Relaxed structures from a DFT study of W on Pd's site at the 1/2⟨110⟩ edge dislocation in Pd (Fm-3m)

They can include metastable forms and reference structures, such as a clean host or a free molecule. Learned potentials proposed many of the starting structures, and made any amorphous part.

The defect in the dipole's cell (Pd743W), relaxed in PBEsol with the first 508 atoms held:
744
Lattice="42.7653 0 0 0.0709 26.8455 2.3746 0 0 9.4982" pbc="T T T"
Pd 19.952 1.072 0.744
Pd 17.099 1.223 0.717
Pd 42.672 1.163 0.729
Pd 2.759 1.301 0.702
Pd 5.615 1.403 0.681
Pd 8.49 1.445 0.675
Pd 11.375 1.429 0.677
Pd 14.242 1.353 0.69
Pd 28.56 7.422 0.691
Pd 31.296 7.415 0.692
Pd 34.032 7.45 0.688
Pd 25.825 7.469 0.686
Pd 36.768 7.527 0.678
Pd 23.094 7.56 0.677
Pd 17.703 7.836 0.699
Pd 2.09 7.926 0.721
Pd 22.799 0.926 0.769
Pd 15.075 7.994 0.783
Pd 4.701 8.055 0.832
Pd 12.482 8.064 0.921
Pd 9.889 8.043 1.013
Pd 7.291 8.064 0.969
Pd 1.243 3.424 1.444
Pd 15.761 3.484 1.424
Pd 4.111 3.552 1.403
Pd 7.01 3.616 1.367
Pd 9.948 3.619 1.358
Pd 12.875 3.589 1.381
Pd 21.464 3.19 1.493
Pd 18.623 3.336 1.463
Pd 27.237 9.691 1.487
Pd 29.941 9.666 1.484
Pd 32.646 9.678 1.485
Pd 35.349 9.732 1.488
Pd 24.538 9.759 1.493
Pd 38.043 9.832 1.492
Pd 21.853 9.876 1.502
Pd 19.187 10.027 1.525
Pd 40.721 9.968 1.505
Pd 0.616 10.122 1.538
Pd 16.535 10.191 1.566
Pd 3.267 10.27 1.586
Pd 5.924 10.349 1.65
Pd 13.882 10.313 1.624
Pd 22.004 16.691 1.582
Pd 0.483 16.94 1.633
Pd 19.348 16.853 1.617
Pd 16.674 16.993 1.633
Pd 3.171 17.056 1.639
Pd 5.872 17.128 1.643
Pd 11.281 17.143 1.644
Pd 13.982 17.092 1.639
Pd 8.577 17.154 1.645
Pd 11.226 10.348 1.686
Pd 8.577 10.352 1.699
Pd 8.475 5.786 1.98
Pd 11.438 5.781 2
Pd 14.426 5.729 2.107
Pd 5.493 5.775 2.059
Pd 39.642 5.413 2.242
Pd 20.17 5.457 2.229
Pd 42.453 5.544 2.21
Pd 17.334 5.599 2.187
Pd 2.546 5.68 2.16
Pd 25.754 5.236 2.28
Pd 22.97 5.331 2.259
Pd 28.608 11.935 2.284
Pd 31.292 11.929 2.282
Pd 25.925 11.978 2.299
Pd 33.977 11.957 2.293
Pd 36.66 12.037 2.307
Pd 23.247 12.076 2.317
Pd 20.579 12.222 2.337
Pd 39.332 12.167 2.324
Pd 41.996 12.32 2.348
Pd 4.317 26.004 2.342
Pd 12.827 26.043 2.337
Pd 7.152 26.075 2.332
Pd 9.99 26.089 2.332
Pd 17.918 12.384 2.362
Pd 1.894 12.47 2.375
Pd 15.253 12.525 2.39
Pd 4.564 12.58 2.404
Pd 7.238 12.622 2.434
Pd 9.909 12.623 2.443
Pd 12.581 12.602 2.422
Pd 20.831 19.043 2.447
Pd 4.473 19.346 2.444
Pd 15.414 19.299 2.449
Pd 7.209 19.397 2.438
Pd 9.945 19.406 2.438
Pd 12.681 19.374 2.441
Pd 21.361 25.654 2.402
Pd 18.509 25.806 2.376
Pd 1.48 25.888 2.362
Pd 15.665 25.943 2.352
Pd 18.136 19.185 2.457
Pd 1.74 19.254 2.455
Pd 9.933 1.444 3.05
Pd 21.734 7.62 3.048
Pd 38.132 7.58 3.047
Pd 40.849 7.706 3.042
Pd 21.376 0.997 3.132
Pd 18.526 1.148 3.105
Pd 1.333 1.235 3.09
Pd 15.671 1.293 3.078
Pd 4.186 1.359 3.065
Pd 7.05 1.432 3.051
Pd 12.811 1.399 3.056
Pd 27.192 7.44 3.064
Pd 29.928 7.414 3.066
Pd 32.664 7.428 3.065
Pd 24.458 7.51 3.056
Pd 35.4 7.484 3.058
Pd 0.767 7.849 3.065
Pd 19.036 7.759 3.056
Pd 16.382 7.917 3.107
Pd 3.401 8 3.143
Pd 24.613 14.282 3.111
Pd 21.947 14.417 3.14
Pd 13.777 8.047 3.224
Pd 40.634 14.519 3.158
Pd 19.286 14.579 3.166
Pd 0.533 14.671 3.181
Pd 16.62 14.729 3.186
Pd 3.207 14.797 3.197
Pd 13.942 14.833 3.203
Pd 5.89 14.87 3.212
Pd 8.575 14.893 3.223
Pd 11.259 14.882 3.219
Pd 3.027 21.535 3.233
Pd 16.91 21.475 3.249
Pd 5.805 21.612 3.218
Pd 8.577 21.646 3.212
Pd 11.348 21.633 3.215
Pd 14.124 21.575 3.226
Pd 5.997 8.076 3.279
Pd 19.713 21.346 3.279
Pd 8.589 8.047 3.383
Pd 11.187 8.053 3.356
Pd 8.476 3.621 3.733
Pd 11.417 3.611 3.74
Pd 17.194 3.412 3.819
Pd 42.581 3.352 3.835
Pd 2.674 3.493 3.799
Pd 14.322 3.546 3.776
Pd 5.555 3.595 3.758
Pd 22.878 3.124 3.88
Pd 20.046 3.261 3.853
Pd 25.887 9.719 3.865
Pd 28.589 9.673 3.86
Pd 31.293 9.667 3.858
Pd 33.998 9.699 3.861
Pd 23.193 9.812 3.871
Pd 36.698 9.776 3.864
Pd 20.518 9.949 3.886
Pd 39.384 9.897 3.871
Pd 42.053 10.044 3.894
Pd 17.86 10.109 3.918
Pd 1.941 10.2 3.935
Pd 23.329 16.611 3.933
Pd 4.595 10.321 3.991
Pd 12.553 10.34 4.032
Pd 15.209 10.262 3.968
Pd 20.678 16.774 3.976
Pd 18.014 16.927 4.001
Pd 41.91 16.87 4
Pd 1.825 17.003 4.012
Pd 15.33 17.049 4.011
Pd 4.52 17.098 4.015
Pd 7.224 17.146 4.019
Pd 12.632 17.124 4.016
Pd 9.929 17.153 4.02
Pd 21.264 23.466 4.046
Pd 18.42 23.614 4.015
Pd 1.553 23.69 3.998
Pd 15.594 23.741 3.99
Pd 4.367 23.796 3.978
Pd 12.782 23.831 3.973
Pd 7.174 23.86 3.968
Pd 9.977 23.872 3.967
Pd 9.901 10.349 4.076
Pd 7.252 10.355 4.055
Pd 6.989 5.788 4.382
Pd 9.954 5.783 4.352
Pd 12.933 5.767 4.423
Pd 4.006 5.738 4.491
Pd 15.892 5.67 4.529
Pd 24.363 5.279 4.645
Pd 21.572 5.391 4.62
Pd 18.758 5.527 4.585
Pd 41.043 5.477 4.601
Pd 1.108 5.613 4.563
Pd 29.95 11.928 4.655
Pd 32.635 11.937 4.661
Pd 24.585 12.019 4.683
Pd 27.267 11.95 4.665
Pd 35.319 11.989 4.675
Pd 21.912 12.145 4.7
Pd 37.998 12.097 4.69
Pd 40.665 12.242 4.71
Pd 19.249 12.303 4.723
Pd 0.562 12.397 4.736
Pd 17.086 25.878 4.738
Pd 2.899 25.951 4.726
Pd 5.735 26.046 4.71
Pd 14.246 25.999 4.718
Pd 8.571 26.089 4.706
Pd 11.409 26.073 4.708
Pd 3.228 12.533 4.763
Pd 16.587 12.46 4.75
Pd 5.901 12.609 4.794
Pd 8.574 12.625 4.817
Pd 11.244 12.617 4.81
Pd 13.917 12.572 4.78
Pd 22.162 18.965 4.8
Pd 19.489 19.117 4.83
Pd 0.378 19.195 4.834
Pd 16.778 19.246 4.829
Pd 3.105 19.305 4.824
Pd 14.048 19.342 4.819
Pd 5.841 19.377 4.815
Pd 8.577 19.406 4.812
Pd 11.313 19.395 4.813
Pd 19.934 25.73 4.764
Pd 5.615 1.403 5.43
Pd 8.49 1.445 5.424
Pd 11.375 1.429 5.426
Pd 14.242 1.353 5.44
Pd 28.56 7.422 5.44
Pd 31.296 7.415 5.441
Pd 34.032 7.45 5.437
Pd 25.825 7.469 5.435
Pd 36.768 7.527 5.427
Pd 23.094 7.56 5.426
Pd 39.493 7.641 5.417
Pd 20.381 7.686 5.423
Pd 17.703 7.836 5.448
Pd 42.196 7.776 5.423
Pd 22.799 0.926 5.518
Pd 19.952 1.072 5.493
Pd 17.099 1.223 5.466
Pd 42.672 1.163 5.478
Pd 2.759 1.301 5.452
Pd 2.09 7.926 5.47
Pd 15.075 7.994 5.532
Pd 25.949 14.239 5.47
Pd 23.279 14.343 5.501
Pd 20.617 14.498 5.528
Pd 41.965 14.597 5.545
Pd 4.701 8.055 5.581
Pd 1.869 14.739 5.564
Pd 17.954 14.658 5.551
Pd 4.548 14.841 5.579
Pd 15.282 14.788 5.569
Pd 7.233 14.886 5.593
Pd 9.917 14.891 5.597
Pd 12.601 14.864 5.586
Pd 18.308 21.413 5.638
Pd 1.634 21.482 5.619
Pd 15.515 21.529 5.611
Pd 4.417 21.579 5.599
Pd 7.191 21.635 5.588
Pd 9.963 21.645 5.587
Pd 12.735 21.609 5.594
Pd 7.291 8.064 5.718
Pd 12.482 8.064 5.67
Pd 21.126 21.276 5.673
Pd 9.889 8.043 5.763
Pd 7.01 3.616 6.116
Pd 9.948 3.619 6.107
Pd 12.875 3.589 6.13
Pd 21.464 3.19 6.242
Pd 18.623 3.336 6.212
Pd 1.243 3.424 6.193
Pd 15.761 3.484 6.173
Pd 4.111 3.552 6.153
Pd 27.237 9.691 6.236
Pd 29.941 9.666 6.233
Pd 32.646 9.678 6.234
Pd 35.349 9.732 6.237
Pd 24.538 9.759 6.242
Pd 38.043 9.832 6.241
Pd 21.853 9.876 6.251
Pd 19.187 10.027 6.274
Pd 40.721 9.968 6.254
Pd 0.616 10.122 6.287
Pd 16.535 10.191 6.316
Pd 3.267 10.27 6.336
Pd 22.004 16.691 6.331
Pd 5.771 23.834 6.346
Pd 8.575 23.873 6.341
Pd 11.379 23.858 6.343
Pd 5.924 10.349 6.399
Pd 11.226 10.348 6.435
Pd 13.882 10.313 6.373
Pd 8.577 10.352 6.448
Pd 0.483 16.94 6.382
Pd 19.348 16.853 6.366
Pd 16.674 16.993 6.382
Pd 3.171 17.056 6.388
Pd 5.872 17.128 6.392
Pd 11.281 17.143 6.393
Pd 13.982 17.092 6.388
Pd 8.577 17.154 6.395
Pd 19.839 23.541 6.404
Pd 2.961 23.748 6.362
Pd 17.005 23.681 6.376
Pd 14.187 23.792 6.355
Pd 8.475 5.786 6.729
Pd 11.438 5.781 6.749
Pd 5.493 5.775 6.808
Pd 17.334 5.599 6.937
Pd 2.546 5.68 6.909
Pd 14.426 5.729 6.856
Pd 25.754 5.236 7.029
Pd 22.97 5.331 7.008
Pd 39.642 5.413 6.991
Pd 20.17 5.457 6.978
Pd 42.453 5.544 6.959
Pd 28.608 11.935 7.033
Pd 31.292 11.929 7.031
Pd 25.925 11.978 7.048
Pd 33.977 11.957 7.042
Pd 36.66 12.037 7.057
Pd 23.247 12.076 7.066
Pd 20.579 12.222 7.086
Pd 39.332 12.167 7.073
Pd 41.996 12.32 7.097
Pd 17.918 12.384 7.111
Pd 1.894 12.47 7.124
Pd 15.253 12.525 7.139
Pd 18.509 25.806 7.125
Pd 1.48 25.888 7.111
Pd 15.665 25.943 7.102
Pd 4.317 26.004 7.091
Pd 12.827 26.043 7.086
Pd 7.152 26.075 7.082
Pd 9.99 26.089 7.081
Pd 4.564 12.58 7.153
Pd 7.238 12.622 7.183
Pd 9.909 12.623 7.192
Pd 12.581 12.602 7.171
Pd 20.831 19.043 7.196
Pd 18.136 19.185 7.206
Pd 1.74 19.254 7.204
Pd 4.473 19.346 7.193
Pd 15.414 19.299 7.198
Pd 7.209 19.397 7.187
Pd 9.945 19.406 7.187
Pd 12.681 19.374 7.19
Pd 21.361 25.654 7.152
Pd 1.333 1.235 7.839
Pd 15.671 1.293 7.827
Pd 4.186 1.359 7.814
Pd 7.05 1.432 7.799
Pd 9.933 1.444 7.799
Pd 12.811 1.399 7.805
Pd 27.192 7.44 7.813
Pd 29.928 7.414 7.815
Pd 32.664 7.428 7.814
Pd 24.458 7.51 7.805
Pd 35.4 7.484 7.807
Pd 21.734 7.62 7.797
Pd 38.132 7.58 7.796
Pd 40.849 7.706 7.791
Pd 0.767 7.849 7.814
Pd 19.036 7.759 7.804
Pd 21.376 0.997 7.88
Pd 18.526 1.148 7.854
Pd 16.382 7.917 7.856
Pd 3.401 8 7.892
Pd 24.613 14.282 7.861
Pd 21.947 14.417 7.889
Pd 40.634 14.519 7.907
Pd 19.286 14.579 7.915
Pd 0.533 14.671 7.93
Pd 16.62 14.729 7.935
Pd 3.207 14.797 7.946
Pd 13.777 8.047 7.973
Pd 5.997 8.076 8.028
Pd 13.942 14.833 7.953
Pd 5.89 14.87 7.961
Pd 8.575 14.893 7.972
Pd 11.259 14.883 7.968
Pd 19.713 21.346 8.029
Pd 3.027 21.535 7.982
Pd 16.91 21.475 7.998
Pd 5.805 21.612 7.967
Pd 8.577 21.646 7.961
Pd 11.348 21.633 7.964
Pd 14.124 21.575 7.975
Pd 8.589 8.047 8.132
Pd 11.187 8.053 8.105
Pd 2.674 3.493 8.548
Pd 14.322 3.546 8.525
Pd 5.555 3.595 8.507
Pd 8.476 3.621 8.482
Pd 11.417 3.611 8.489
Pd 22.878 3.124 8.629
Pd 20.046 3.261 8.602
Pd 17.194 3.412 8.568
Pd 42.581 3.352 8.584
Pd 25.887 9.719 8.614
Pd 28.589 9.673 8.609
Pd 31.293 9.667 8.607
Pd 33.998 9.699 8.61
Pd 23.193 9.812 8.62
Pd 36.698 9.776 8.613
Pd 20.518 9.949 8.635
Pd 39.384 9.897 8.62
Pd 42.053 10.044 8.642
Pd 17.86 10.109 8.667
Pd 1.941 10.2 8.684
Pd 4.595 10.321 8.74
Pd 15.209 10.262 8.717
Pd 23.329 16.611 8.682
Pd 20.678 16.774 8.725
Pd 18.014 16.927 8.75
Pd 41.91 16.87 8.749
Pd 1.553 23.69 8.748
Pd 15.594 23.741 8.739
Pd 4.367 23.796 8.727
Pd 12.782 23.831 8.722
Pd 7.174 23.86 8.717
Pd 9.977 23.872 8.716
Pd 9.901 10.349 8.825
Pd 12.553 10.34 8.781
Pd 7.252 10.355 8.804
Pd 1.825 17.003 8.761
Pd 15.33 17.049 8.76
Pd 4.52 17.098 8.764
Pd 7.224 17.146 8.768
Pd 12.632 17.124 8.765
Pd 9.929 17.153 8.769
Pd 21.264 23.466 8.795
Pd 18.42 23.614 8.764
Pd 6.989 5.788 9.131
Pd 9.954 5.783 9.101
Pd 4.006 5.738 9.24
Pd 12.933 5.767 9.172
Pd 18.758 5.527 9.334
Pd 1.108 5.613 9.312
Pd 15.892 5.67 9.278
Pd 24.363 5.279 9.394
Pd 21.572 5.391 9.368
Pd 41.043 5.477 9.35
Pd 29.95 11.928 9.404
Pd 32.635 11.937 9.41
Pd 24.585 12.02 9.431
Pd 27.267 11.95 9.414
Pd 35.319 11.989 9.424
Pd 21.912 12.145 9.449
Pd 37.998 12.097 9.438
Pd 40.665 12.242 9.459
Pd 19.249 12.303 9.472
Pd 0.562 12.397 9.485
Pd 3.228 12.533 9.512
Pd 16.587 12.46 9.499
Pd 5.901 12.609 9.543
Pd 13.917 12.572 9.529
Pd 22.162 18.965 9.549
Pd 19.934 25.73 9.513
Pd 17.086 25.878 9.487
Pd 2.899 25.951 9.474
Pd 5.735 26.046 9.459
Pd 14.246 25.999 9.467
Pd 8.571 26.089 9.455
Pd 11.409 26.073 9.457
Pd 8.574 12.625 9.566
Pd 11.244 12.617 9.559
Pd 19.489 19.117 9.579
Pd 0.378 19.195 9.583
Pd 16.778 19.246 9.578
Pd 3.105 19.305 9.573
Pd 14.048 19.342 9.568
Pd 5.841 19.377 9.564
Pd 8.577 19.406 9.561
Pd 11.313 19.395 9.562
Pd 39.493 7.641 10.166
Pd 20.381 7.686 10.172
Pd 42.196 7.776 10.172
Pd 25.949 14.239 10.219
Pd 23.279 14.343 10.25
Pd 20.617 14.498 10.277
Pd 41.965 14.597 10.294
Pd 1.869 14.739 10.313
Pd 17.954 14.658 10.3
Pd 4.548 14.841 10.328
Pd 15.282 14.788 10.318
Pd 7.233 14.886 10.342
Pd 9.917 14.891 10.346
Pd 12.601 14.864 10.335
Pd 4.417 21.579 10.348
Pd 7.191 21.635 10.337
Pd 9.963 21.645 10.336
Pd 12.735 21.609 10.343
Pd 21.126 21.276 10.422
Pd 18.308 21.413 10.386
Pd 1.634 21.482 10.368
Pd 15.515 21.529 10.36
Pd 2.961 23.748 11.111
Pd 17.005 23.681 11.125
Pd 5.771 23.834 11.095
Pd 14.187 23.792 11.104
Pd 8.575 23.873 11.09
Pd 11.379 23.858 11.092
Pd 19.839 23.541 11.153
Pd 28.478 0.745 0.803
Pd 31.317 0.734 0.809
Pd 25.64 0.808 0.79
Pd 34.151 0.785 0.804
Pd 36.986 0.888 0.783
Pd 39.826 1.017 0.756
Pd 29.902 2.947 1.543
Pd 27.098 2.982 1.536
Pd 32.708 2.966 1.541
Pd 35.517 3.037 1.529
Pd 24.288 3.065 1.518
Pd 38.332 3.146 1.506
Pd 41.161 3.28 1.477
Pd 24.655 16.545 1.529
Pd 27.312 16.481 1.462
Pd 35.269 16.512 1.516
Pd 37.923 16.64 1.571
Pd 40.578 16.796 1.611
Pd 28.67 18.78 2.13
Pd 31.271 18.769 2.121
Pd 33.863 18.747 2.237
Pd 28.528 5.185 2.292
Pd 31.3 5.177 2.292
Pd 34.073 5.216 2.285
Pd 36.853 5.3 2.269
Pd 26.079 18.771 2.256
Pd 36.461 18.842 2.363
Pd 23.477 18.884 2.386
Pd 39.098 18.992 2.44
Pd 24.22 25.51 2.429
Pd 35.701 25.481 2.442
Pd 38.549 25.603 2.414
Pd 41.4 25.746 2.385
Pd 41.786 19.132 2.46
Pd 27.086 25.414 2.452
Pd 29.965 25.381 2.458
Pd 32.843 25.373 2.495
Pd 38.401 0.947 3.141
Pd 41.247 1.088 3.117
Pd 27.285 14.216 3.078
Pd 29.956 14.196 3.059
Pd 32.628 14.198 3.073
Pd 35.303 14.251 3.101
Pd 37.972 14.368 3.13
Pd 29.903 0.729 3.18
Pd 27.064 0.766 3.17
Pd 32.733 0.761 3.189
Pd 35.564 0.83 3.169
Pd 24.222 0.86 3.155
Pd 22.557 21.204 3.324
Pd 37.323 21.163 3.341
Pd 40.189 21.295 3.292
Pd 0.237 21.423 3.258
Pd 25.487 21.084 3.416
Pd 34.352 21.075 3.438
Pd 28.488 21.049 3.517
Pd 31.479 21.056 3.511
Pd 28.638 16.475 3.809
Pd 31.285 16.464 3.805
Pd 25.694 3.016 3.902
Pd 28.498 2.963 3.916
Pd 31.302 2.955 3.917
Pd 34.114 3 3.91
Pd 36.927 3.093 3.894
Pd 39.745 3.21 3.866
Pd 25.983 16.501 3.87
Pd 33.941 16.475 3.859
Pd 36.597 16.57 3.92
Pd 39.249 16.719 3.967
Pd 41.489 23.557 4.024
Pd 27.036 23.227 4.129
Pd 30.017 23.202 4.146
W 32.898 23.186 4.135
Pd 24.132 23.32 4.086
Pd 35.708 23.281 4.103
Pd 38.629 23.414 4.057
Pd 32.564 18.735 4.546
Pd 29.968 18.78 4.48
Pd 38.248 5.354 4.632
Pd 27.373 18.764 4.558
Pd 27.141 5.205 4.662
Pd 29.913 5.177 4.668
Pd 32.686 5.193 4.663
Pd 35.463 5.255 4.653
Pd 24.782 18.813 4.702
Pd 35.155 18.783 4.675
Pd 42.824 25.819 4.748
Pd 37.771 18.915 4.784
Pd 40.437 19.063 4.829
Pd 31.456 25.35 4.825
Pd 28.542 25.383 4.827
Pd 34.229 25.402 4.823
Pd 25.653 25.453 4.816
Pd 37.107 25.531 4.799
Pd 22.789 25.579 4.791
Pd 39.972 25.672 4.772
Pd 28.621 14.202 5.439
Pd 31.291 14.194 5.437
Pd 28.481 0.743 5.548
Pd 25.645 0.805 5.537
Pd 36.984 0.886 5.528
Pd 39.822 1.015 5.503
Pd 33.966 14.216 5.461
Pd 36.639 14.301 5.49
Pd 39.303 14.442 5.518
Pd 31.312 0.743 5.563
Pd 34.154 0.793 5.558
Pd 41.601 21.36 5.648
Pd 24.009 21.136 5.737
Pd 35.889 21.09 5.748
Pd 38.772 21.225 5.683
Pd 32.914 21.047 5.822
Pd 26.985 21.052 5.845
Pd 29.96 21.034 5.893
Pd 41.16 3.279 6.225
Pd 27.311 16.479 6.211
Pd 29.961 16.47 6.173
Pd 32.612 16.461 6.204
Pd 27.098 2.981 6.285
Pd 29.902 2.951 6.292
Pd 32.708 2.975 6.285
Pd 35.518 3.04 6.277
Pd 24.289 3.064 6.267
Pd 38.333 3.146 6.255
Pd 24.655 16.544 6.278
Pd 35.271 16.506 6.264
Pd 37.923 16.639 6.32
Pd 40.578 16.796 6.361
Pd 34.295 23.24 6.45
Pd 37.196 23.342 6.443
Pd 22.696 23.39 6.44
Pd 40.062 23.485 6.412
Pd 0.139 23.626 6.386
Pd 28.504 23.206 6.506
Pd 31.476 23.205 6.469
Pd 25.58 23.261 6.482
Pd 28.668 18.772 6.88
Pd 31.269 18.766 6.872
Pd 28.528 5.184 7.041
Pd 31.299 5.179 7.042
Pd 34.074 5.218 7.035
Pd 36.854 5.299 7.019
Pd 33.863 18.742 6.984
Pd 26.078 18.769 7.006
Pd 36.459 18.835 7.114
Pd 23.477 18.884 7.135
Pd 41.397 25.745 7.133
Pd 39.098 18.99 7.189
Pd 41.785 19.132 7.21
Pd 27.095 25.408 7.194
Pd 29.98 25.372 7.205
Pd 32.841 25.415 7.239
Pd 24.222 25.51 7.178
Pd 35.688 25.474 7.192
Pd 38.541 25.598 7.157
Pd 27.285 14.215 7.827
Pd 29.955 14.196 7.808
Pd 32.628 14.197 7.822
Pd 29.895 0.734 7.93
Pd 27.061 0.767 7.919
Pd 32.734 0.754 7.933
Pd 35.57 0.832 7.918
Pd 24.223 0.86 7.903
Pd 38.404 0.948 7.891
Pd 41.247 1.089 7.865
Pd 35.304 14.248 7.851
Pd 37.972 14.368 7.879
Pd 40.188 21.294 8.04
Pd 0.235 21.424 8.008
Pd 22.56 21.204 8.075
Pd 37.336 21.158 8.085
Pd 31.429 21.037 8.246
Pd 25.493 21.082 8.166
Pd 34.412 21.058 8.155
Pd 28.481 21.043 8.258
Pd 36.923 3.088 8.642
Pd 39.744 3.21 8.615
Pd 25.983 16.5 8.62
Pd 28.637 16.475 8.56
Pd 31.285 16.462 8.554
Pd 33.942 16.47 8.608
Pd 25.694 3.017 8.652
Pd 28.501 2.959 8.664
Pd 31.306 2.951 8.665
Pd 34.111 2.997 8.658
Pd 36.597 16.567 8.67
Pd 39.249 16.719 8.717
Pd 24.137 23.319 8.835
Pd 35.769 23.284 8.848
Pd 38.632 23.413 8.806
Pd 41.484 23.557 8.774
Pd 27.036 23.225 8.877
Pd 29.967 23.204 8.896
Pd 32.888 23.211 8.883
Pd 29.968 18.782 9.232
Pd 32.563 18.733 9.289
Pd 27.372 18.765 9.309
Pd 27.142 5.204 9.411
Pd 29.914 5.174 9.417
Pd 32.686 5.19 9.414
Pd 35.462 5.253 9.402
Pd 38.247 5.353 9.38
Pd 35.155 18.78 9.427
Pd 24.781 18.812 9.451
Pd 37.771 18.915 9.534
Pd 22.791 25.578 9.539
Pd 39.972 25.672 9.52
Pd 42.822 25.818 9.496
Pd 40.436 19.064 9.579
Pd 28.526 25.386 9.577
Pd 31.406 25.376 9.603
Pd 34.272 25.426 9.595
Pd 25.655 25.452 9.564
Pd 37.123 25.535 9.55
Pd 28.621 14.203 10.189
Pd 31.291 14.193 10.185
Pd 33.966 14.215 10.211
Pd 36.639 14.302 10.24
Pd 39.303 14.442 10.268
Pd 38.762 21.229 10.439
Pd 41.596 21.361 10.398
Pd 24.013 21.136 10.487
Pd 35.873 21.103 10.498
Pd 29.966 21.044 10.645
Pd 32.926 21.014 10.561
Pd 27 21.055 10.603
Pd 29.963 16.473 10.923
Pd 32.612 16.456 10.952
Pd 0.138 23.625 11.134
Pd 25.581 23.263 11.233
Pd 37.194 23.348 11.212
Pd 22.697 23.389 11.188
Pd 40.061 23.487 11.166
Pd 28.503 23.213 11.275
Pd 31.471 23.192 11.319
Pd 34.29 23.23 11.289
